Relaxed surfaces of YRu2CP (Cmcm)

Miller indices refer to the conventional cell with roughly a = 3.8 Å, b = 11.1 Å, c = 7.1 Å. A slab's termination, or an adsorbate's site, needn't be the most stable one. Unless it was free, the lattice is the bulk crystal's, which may come from another functional.

A (131) slab (20 C, 20 P, 40 Ru and 20 Y atoms), relaxed in r2SCAN+rVV10:
100
Lattice="7.9588 0 0 2.6206 14.7962 0 0 0 27.5733" pbc="T T F"
C 7.76 0.028 7.847
Ru 8.566 10.167 8.141
Ru 3.28 2.802 8.217
Y 5.416 0.226 8.624
Y 2.777 7.574 8.711
Ru 5.85 3.454 8.811
P 7.605 4.947 8.816
Ru 3.257 10.847 8.794
P 5.011 12.307 8.809
C 3.037 1.129 8.885
C 8.393 8.528 8.888
Ru 2.939 13.638 8.97
Y 0.61 1.999 9.134
P 3.882 4.835 9.096
P 9.204 12.072 9.144
Ru 5.677 6.197 9.243
Y 5.955 9.307 9.172
Ru 8.152 7.022 9.936
Ru 5.429 14.388 9.928
Ru 1.65 4.642 9.985
C 3.538 9.54 10.037
Ru 6.979 12.047 10.007
C 6.165 2.167 10.052
Y 3.743 2.402 11.071
Y 9.063 9.788 11.072
Ru 9.366 13.104 11.215
P 3.297 14.606 11.203
C 1.306 3.348 11.278
Ru 3.963 5.69 11.27
P 5.926 7.201 11.271
C 6.634 10.725 11.274
P 7.265 14.286 11.424
Ru 6.538 1.009 11.46
P 1.958 6.894 11.485
Ru 3.874 8.398 11.478
Y 6.816 4.25 11.613
Y 4.192 11.632 11.614
Ru 0.995 1.918 12.409
Ru 6.287 9.321 12.415
C 4.358 4.441 12.585
C 9.698 11.852 12.554
Ru 7.797 7.015 12.681
Ru 5.155 14.427 12.674
Y 1.935 4.65 13.484
Y 7.265 12.069 13.452
Ru 4.968 0.509 13.633
P 6.831 2.031 13.648
Ru 2.273 7.909 13.665
P 4.162 9.418 13.651
C 7.477 5.572 13.801
C 4.833 12.973 13.772
P 2.859 1.719 13.926
Ru 4.722 3.24 13.94
P 8.148 9.127 13.922
Ru 2.078 10.636 13.909
Y 5.045 6.476 14.121
Y 10.376 13.895 14.089
Ru 7.155 4.118 14.9
Ru 4.513 11.53 14.892
C 2.612 6.694 15.019
C 7.952 14.105 14.989
Ru 0.736 1.832 15.165
Ru 6.023 9.225 15.158
Y 8.118 6.914 15.959
Y 5.494 14.295 15.96
Ru 3.152 2.74 16.113
P 5.045 4.26 16.149
Ru 8.436 10.147 16.095
P 2.393 11.651 16.088
C 0.425 0.401 16.295
C 5.676 7.82 16.3
P 6.384 11.345 16.303
Ru 8.347 12.856 16.304
P 1.055 3.939 16.37
Ru 2.945 5.441 16.358
Y 5.946 1.347 16.502
Y 3.247 8.757 16.502
C 3.525 1.582 17.521
C 8.773 9.005 17.536
Ru 6.881 4.158 17.646
Ru 5.331 6.498 17.566
Ru 4.158 11.524 17.637
Ru 2.702 13.904 17.589
Ru 6.633 12.349 18.33
Y 1.121 1.75 18.439
P 3.106 6.473 18.429
Y 6.355 9.238 18.401
P 8.428 13.71 18.478
Ru 1.412 4.907 18.603
C 6.652 2.62 18.688
C 3.917 10.017 18.686
Ru 3.84 0.296 18.762
P 7.299 6.238 18.764
Ru 9.053 7.698 18.779
P 4.705 13.598 18.758
Y 4.273 3.523 18.949
Y 9.534 10.971 18.862
Ru 6.409 0.947 19.356
Ru 3.744 8.379 19.432
C 1.93 3.721 19.726

A (110) slab (6 C, 6 P, 12 Ru and 6 Y atoms), relaxed in r2SCAN+rVV10:
30
Lattice="5.7907 0 0 0 7.0129 0 0 0 25.6629" pbc="T T F"
Y 5.625 5.26 7.879
P 1.956 1.753 8.445
Ru 2.887 3.872 8.74
Ru 2.887 6.648 8.74
C 4.604 0.008 9.238
C 4.604 3.499 9.238
Ru 0.521 0.38 9.837
Ru 0.521 3.126 9.837
P 1.604 5.26 10.198
Y 3.555 1.753 10.894
Y 4.428 5.26 11.224
P 0.563 1.753 11.889
Ru 1.626 3.879 12.229
Ru 1.626 6.64 12.229
C 3.345 0 12.831
C 3.345 3.506 12.831
Ru 5.064 0.373 13.434
Ru 5.064 3.134 13.434
P 0.336 5.26 13.774
Y 2.262 1.753 14.439
Y 3.135 5.26 14.769
P 5.086 1.753 15.464
Ru 0.379 3.886 15.826
Ru 0.379 6.633 15.826
C 2.086 3.514 16.425
C 2.086 7.005 16.425
Ru 3.803 0.365 16.923
Ru 3.803 3.141 16.923
P 4.734 5.26 17.218
Y 1.065 1.753 17.784

A (110) slab (6 C, 6 P, 12 Ru and 6 Y atoms), relaxed in r2SCAN+rVV10:
30
Lattice="5.7907 0 0 0 7.0129 0 0 0 26.2914" pbc="T T F"
Y 4.771 1.753 7.937
P 1.799 1.753 8.623
Ru 2.877 3.846 9.064
Ru 2.877 6.673 9.064
C 4.598 3.541 9.562
C 4.598 6.978 9.562
Ru 0.501 0.363 10.193
Ru 0.501 3.143 10.193
P 1.514 5.26 10.517
Y 3.477 1.753 11.221
Y 4.423 5.26 11.475
P 0.563 1.753 12.174
Ru 1.626 3.889 12.571
Ru 1.626 6.63 12.571
C 3.345 0 13.146
C 3.345 3.506 13.146
Ru 5.064 0.382 13.72
Ru 5.064 3.124 13.72
P 0.336 5.26 14.118
Y 2.267 1.753 14.817
Y 3.213 5.26 15.071
P 5.176 1.753 15.775
Ru 0.398 3.869 16.098
Ru 0.398 6.65 16.098
C 2.092 0.035 16.73
C 2.092 3.472 16.73
Ru 3.813 0.34 17.227
Ru 3.813 3.167 17.227
P 4.891 5.26 17.668
Y 1.919 5.26 18.355

A (010) slab (12 C, 12 P, 24 Ru and 12 Y atoms), relaxed in r2SCAN+rVV10:
60
Lattice="7.0129 0 0 0 7.5265 0 0 0 31.3188" pbc="T T F"
P 2.191 0.001 7.877
P 1.326 3.764 7.877
Ru 0.43 1.636 8.393
Ru 3.087 2.128 8.393
Ru 3.087 5.4 8.393
Ru 0.43 5.892 8.393
Y 5.144 0.001 9.649
Y 5.387 3.764 9.649
C 6.987 1.766 10.142
C 3.544 1.999 10.142
C 3.544 5.529 10.142
C 6.987 5.762 10.142
Y 1.775 0.001 10.717
Y 1.742 3.764 10.717
Ru 3.89 1.901 11.962
Ru 6.641 1.864 11.962
Ru 3.89 5.627 11.962
Ru 6.641 5.664 11.962
P 5.258 0.001 12.696
P 5.273 3.764 12.696
P 1.759 1.882 13.095
P 1.759 5.646 13.095
Ru 0.386 0.001 13.824
Ru 3.14 0.001 13.815
Ru 0.377 3.764 13.815
Ru 3.131 3.764 13.824
Y 5.265 1.882 15.136
Y 5.265 5.646 15.136
C 0.007 0.001 15.635
C 3.514 0.001 15.629
C 0.003 3.764 15.629
C 3.51 3.764 15.635
Y 1.759 1.882 16.127
Y 1.759 5.646 16.127
Ru 3.892 0.001 17.44
Ru 6.647 0.001 17.449
Ru 3.883 3.764 17.449
Ru 6.638 3.764 17.44
P 5.265 1.882 18.169
P 5.265 5.646 18.169
P 1.751 0.001 18.568
P 1.766 3.764 18.568
Ru 0.383 1.901 19.301
Ru 3.134 1.864 19.301
Ru 0.383 5.627 19.301
Ru 3.134 5.664 19.301
Y 5.281 0.001 20.547
Y 5.249 3.764 20.547
C 3.48 1.766 21.121
C 0.037 1.999 21.121
C 0.037 5.529 21.121
C 3.48 5.762 21.121
Y 1.637 0.001 21.615
Y 1.88 3.764 21.615
Ru 3.936 1.636 22.87
Ru 6.594 2.128 22.87
Ru 6.594 5.4 22.87
Ru 3.936 5.892 22.87
P 5.698 0.001 23.387
P 4.833 3.764 23.387

A (131) slab (10 C, 10 P, 20 Ru and 10 Y atoms), relaxed in r2SCAN+rVV10 with the first 17 atoms held:
50
Lattice="7.8649 0 0 2.701 7.4865 0 0 0 27.4341" pbc="T T F"
P 2.05 4.188 11.47
Ru 9.128 6.465 11.455
Y 3.477 0.388 11.621
Ru 6.427 1.561 12.42
C 5.164 5.652 12.559
Ru 1.2 2.257 12.699
Y 4.15 3.43 13.498
P 8.278 7.117 13.649
Ru 9.065 4.839 13.663
C 2.463 1.45 13.787
P 7.213 3.27 13.925
Ru 6.427 5.548 13.91
Y 3.477 6.957 14.075
Ru 3.726 0.643 14.875
C 2.463 4.735 15.014
Ru 6.364 1.34 15.153
Y 1.449 2.512 15.953
C 10.461 7.297 7.858
Ru 6.4 4.016 8.171
Y 9.5 5.156 8.634
P 3.131 1.386 8.835
Ru 6.599 6.71 8.798
C 7.855 3.222 8.9
Ru 3.886 7.372 8.984
Y 6.199 1.254 9.146
P 4.774 5.232 9.158
Ru 1.331 2.482 9.961
C 7.92 6.531 10.045
Ru 4.04 3.151 10.058
Y 6.89 4.334 11.076
P 0.407 0.559 11.217
Ru 3.87 5.757 11.226
C 5.188 2.372 11.308
Ru 6.347 3.898 16.105
P 5.579 6.191 16.089
C 7.595 0.545 16.294
P 4.522 2.346 16.326
Ru 3.769 4.713 16.328
Y 8.612 6.031 16.496
C 7.544 3.827 17.534
Ru 3.582 0.321 17.639
Ru 3.523 7.26 17.593
Ru 3.634 2.922 18.342
Y 6.504 1.638 18.401
P 2.981 5.069 18.499
C 7.648 7.083 18.675
P 1.802 1.532 18.76
Ru 8.851 3.68 18.779
Y 5.945 5.212 18.86
Ru 9.16 6.345 19.361

A (021) slab (12 C, 12 P, 24 Ru and 12 Y atoms), relaxed in r2SCAN+rVV10:
60
Lattice="3.7633 0 0 0 17.7957 0 0 0 28.2488" pbc="T T F"
C 0 17.708 7.767
Y 1.882 16.221 8.288
Y 0 7.33 8.486
Ru 1.882 4.704 8.662
Ru 0 13.586 8.674
P 0 3.241 9.012
P 1.882 12.094 9.059
Ru 0 0.837 9.218
Ru 1.882 9.736 9.485
C 1.882 6.157 9.745
C 0 15.092 9.69
Ru 1.882 2.523 10.302
Ru 0 11.482 10.351
P 1.882 0.183 10.703
P 0 9.095 10.723
Ru 1.882 7.482 11.035
Ru 0 16.475 10.962
Y 0 5.041 11.285
Y 1.882 14.012 11.258
C 1.882 3.348 11.968
C 0 12.304 11.991
Y 0 1.68 12.688
Y 1.882 10.598 12.673
Ru 0 8.106 12.916
Ru 1.882 17.002 12.902
P 1.882 6.518 13.203
P 0 15.488 13.163
Ru 1.882 4.148 13.646
Ru 0 13.103 13.664
C 1.882 0.607 14.124
C 0 9.505 14.124
Ru 0 5.907 14.585
Ru 1.882 14.862 14.603
P 1.882 12.492 15.046
P 0 3.522 15.085
Ru 1.882 2.008 15.347
Ru 0 10.903 15.333
Y 1.882 8.412 15.576
Y 0 17.33 15.561
C 0 6.705 16.258
C 1.882 15.661 16.281
Y 1.882 4.998 16.991
Y 0 13.969 16.964
Ru 1.882 11.528 17.214
Ru 0 2.534 17.286
P 1.882 1.031 17.546
P 0 9.915 17.526
Ru 0 7.528 17.898
Ru 1.882 16.487 17.947
C 1.882 12.853 18.504
C 0 3.918 18.559
Ru 1.882 9.274 18.764
Ru 0 0.377 19.031
P 1.882 6.916 19.19
P 0 15.768 19.237
Ru 0 5.424 19.575
Ru 1.882 14.305 19.587
Y 0 11.68 19.763
Y 1.882 2.788 19.96
C 0 1.302 20.482

A (111) slab (8 C, 8 P, 16 Ru and 8 Y atoms), relaxed in r2SCAN+rVV10 with the first 14 atoms held:
40
Lattice="5.7907 0 0 1.2228 7.8643 0 0 0 27.7565" pbc="T T F"
Ru 6.283 7.169 11.833
Y 3.499 5.472 12.13
Ru 1.63 2.965 12.369
P 6.352 5.029 13.004
P 0.338 1.036 13.123
C 3.345 3.032 13.064
Ru 5.06 3.1 13.759
Y 3.191 0.592 13.997
Ru 1.63 6.76 14.295
C 3.345 6.159 14.651
Ru 5.06 5.558 15.007
Y 2.276 3.862 15.304
Ru 0.407 1.354 15.542
P 5.129 3.418 16.178
Y 5.612 3.567 7.788
C 4.518 1.416 8.213
Ru 2.804 2.153 8.179
Ru 0.497 0.938 8.762
Y 4.712 7.127 9.028
Ru 2.875 4.619 9.166
C 4.588 4.709 9.792
P 1.802 6.659 9.787
P 1.526 2.681 10
Ru 6.298 4.725 10.529
Y 4.4 2.223 10.819
Ru 1.627 0.494 11.154
C 4.573 7.771 11.485
C 2.113 1.432 16.24
P 6.135 7.279 16.276
Ru 3.844 1.488 16.871
Y 3.163 6.822 17.192
Ru 6.208 5.111 17.483
C 2.118 4.518 17.877
Ru 3.832 3.909 18.241
Y 1.012 2.286 18.463
Ru 6.254 7.626 18.658
P 3.802 1.709 19.204
P 4.857 5.737 19.32
C 2.128 7.774 19.381
Ru 3.851 7.719 19.94

A (113) slab (12 C, 12 P, 24 Ru and 12 Y atoms), relaxed in r2SCAN+rVV10 with the first 22 atoms held:
60
Lattice="5.7907 0 0 -2.1222 12.7743 0 0 0 27.2579" pbc="T T F"
Ru 4.075 7.987 11.558
Y -0.154 5.119 11.792
C 0 7.7 12.195
Y 0.154 10.281 12.597
Ru 1.715 7.413 12.831
P 3.007 9.462 13.135
Ru 1.63 0.524 13.161
P 1.561 2.963 13.208
Ru 2.938 11.901 13.182
C 1.223 12.6 13.172
Ru 2.853 5.012 13.512
Y 4.414 2.144 13.746
C 4.568 4.725 14.148
Y -1.069 7.306 14.551
Ru 0.492 4.438 14.785
P 1.784 6.487 15.089
Ru 1.715 8.927 15.136
C 0 9.625 15.125
Ru -1.715 10.323 15.115
P -1.784 12.763 15.162
Ru 1.63 2.037 15.465
Y 1.069 11.944 15.7
Ru 2.942 1.276 7.887
C 4.708 0.918 8.273
Y 4.77 3.42 8.744
Ru 0.591 0.61 8.952
C -0.01 5.764 9.142
P 1.837 2.711 9.264
Ru 4.07 6.481 9.346
Ru 1.734 5.074 9.352
P 4.03 8.877 9.401
Ru -0.623 10.953 9.68
Y 1.055 8.057 9.798
C 1.128 10.627 10.165
Y 3.545 0.422 10.551
Ru 2.816 10.35 10.857
Ru 0.517 2.084 11.216
C 4.588 2.774 11.218
Ru 2.887 3.494 11.231
P -1.587 12.438 11.214
P 2.775 5.947 11.267
C 3.339 1.75 16.099
Y 3.478 4.324 16.491
Ru 5.066 1.482 16.687
P 0.565 3.509 17.007
Ru 0.458 5.979 17.045
C 4.536 6.715 17.126
P 2.784 9.786 17.129
Ru 2.804 7.419 17.173
Ru -1.673 11.851 17.409
Y -0.121 9.016 17.641
C -0.006 11.565 18.126
Y 2.255 1.38 18.479
Ru 1.75 11.352 18.525
P 5.069 0.579 18.866
Ru 5.049 2.957 18.917
Ru 1.584 4.371 18.913
C 3.319 3.657 19.129
P 1.462 6.744 19.056
Y 4.412 5.865 19.446

A (221) slab (12 C, 12 P, 24 Ru and 12 Y atoms), relaxed in r2SCAN+rVV10 with the first 25 atoms held:
60
Lattice="5.7907 0 0 1.2228 14.4703 0 0 0 26.8161" pbc="T T F"
P 1.561 3.988 11.317
Ru 6.283 6.141 11.484
C 4.568 9.321 11.683
Ru 2.853 12.501 11.882
P 0.561 0.184 12.05
Ru 6.283 8.813 12.162
Y 4.414 3.746 12.267
C 4.568 12.72 12.546
Y 3.499 7.222 12.825
Ru 1.63 2.156 12.929
P 1.561 10.785 13.042
Ru 6.283 12.938 13.209
C 3.345 1.648 13.408
Ru 1.63 4.828 13.607
P 6.352 6.981 13.775
Ru 5.06 1.14 13.887
Y 4.414 10.544 13.992
C 3.345 5.047 14.271
Y 3.499 14.02 14.549
Ru 1.63 8.954 14.654
P 0.338 3.112 14.766
Ru 5.06 5.265 14.934
C 3.345 8.445 15.133
Ru 1.63 11.626 15.332
P 6.352 13.779 15.5
Y 4.811 1.265 7.939
P 1.824 1.104 8.589
Ru 4.089 13.479 8.564
C 5.843 13.547 9.044
Ru 2.903 3.001 9.539
Y 4.714 7.954 9.586
P 2.931 11.745 9.655
Ru 1.718 13.808 9.774
C 4.62 2.587 9.964
Ru 2.873 5.711 10.22
P 1.756 7.829 10.274
Ru 0.522 2.019 10.453
Y 5.701 11.475 10.604
C 4.599 5.87 10.789
Ru 2.88 9.816 11.022
Y 3.489 0.433 11.107
Ru 5.069 7.942 15.574
Y 3.205 2.871 15.704
C 3.307 11.878 16.054
Y 2.268 6.342 16.336
Ru 0.378 1.278 16.361
P 6.099 9.908 16.515
Ru 5.042 12.043 16.575
C 2.072 0.734 16.858
Ru 0.41 3.964 17.046
P 5.177 6.096 17.196
Ru 3.79 0.31 17.266
Y 3.2 9.682 17.349
C 2.099 4.175 17.748
Ru 6.19 8.078 18.018
P 4.891 2.213 18.226
Ru 3.829 4.358 18.286
C 2.134 7.724 18.558
Ru 3.828 7.077 18.836
Y 1.906 2.046 18.892

A (111) slab (16 C, 16 P, 32 Ru and 16 Y atoms), relaxed in r2SCAN+rVV10 with the first 32 atoms held:
80
Lattice="7.9588 0 0 -1.7794 11.4438 0 0 0 27.9949" pbc="T T F"
Ru 7.159 0.615 11.833
Ru 6.27 6.337 11.833
Y 5.055 3.105 12.13
Y 4.165 8.827 12.13
Ru 2.29 4.567 12.369
Ru 1.401 10.289 12.369
P 5.055 0.218 13.004
P 4.165 5.94 13.004
C 2.621 2.883 13.064
P 0.186 5.547 13.123
C 1.731 8.604 13.064
P -0.704 11.269 13.123
Ru 2.951 1.198 13.759
Ru 2.061 6.92 13.759
Y 0.186 2.66 13.997
Y -0.704 8.382 13.997
Ru 6.041 5.15 14.295
Ru 5.151 10.872 14.295
C 5.71 3.363 14.651
C 4.821 9.085 14.651
Ru 5.38 1.576 15.007
Ru 4.49 7.298 15.007
Y 3.276 4.066 15.304
Y 2.386 9.788 15.304
Ru 0.511 5.528 15.542
Ru -0.379 11.25 15.542
P 3.276 1.179 16.178
C 0.841 3.843 16.238
P 2.386 6.901 16.178
C -0.049 9.565 16.238
P 7.255 0.786 16.297
P 6.365 6.508 16.297
Y 2.61 6.453 7.79
Ru 1.642 3.253 8.15
C 0.309 7.134 8.227
Ru 0.719 8.937 8.237
C 1.159 1.471 8.283
Ru -0.791 11.122 8.731
Ru 0.103 5.326 8.759
Y 6.811 2.168 9.028
Y 5.994 7.868 9.042
Ru 4.06 3.599 9.231
Ru 3.244 9.316 9.225
C 4.439 1.912 9.84
P 5.954 4.946 9.804
C 3.554 7.621 9.794
P 5.105 10.697 9.782
P 1.966 4.609 10.001
P 1.125 10.38 9.979
Ru 3.854 5.943 10.534
Ru 4.759 0.248 10.557
Y 2.008 1.688 10.75
Y 1.085 7.433 10.828
Ru -1.031 9.915 11.14
Ru -0.158 4.181 11.167
C 7.489 2.391 11.483
C 6.602 8.123 11.485
Ru 1.202 2.147 16.892
Ru 0.301 7.874 16.861
Y 6.356 3.616 17.148
Y 5.438 9.339 17.228
Ru 5.099 0.389 17.496
Ru 4.22 6.108 17.487
C 3.878 4.339 17.894
C 3.018 10.049 17.887
Ru 2.669 8.268 18.253
Ru 3.566 2.569 18.391
Y 1.454 5.066 18.41
Y 0.632 10.811 18.45
Ru 6.719 6.483 18.647
Ru 7.612 0.715 18.673
P 0.503 7.986 19.194
P 1.402 2.217 19.252
P 5.536 1.81 19.375
C 6.223 10.531 19.401
C 7.09 4.87 19.451
P 4.594 7.447 19.452
Ru 7.317 3.12 19.928
Ru 6.462 8.827 19.96
Y 4.786 4.66 20.187
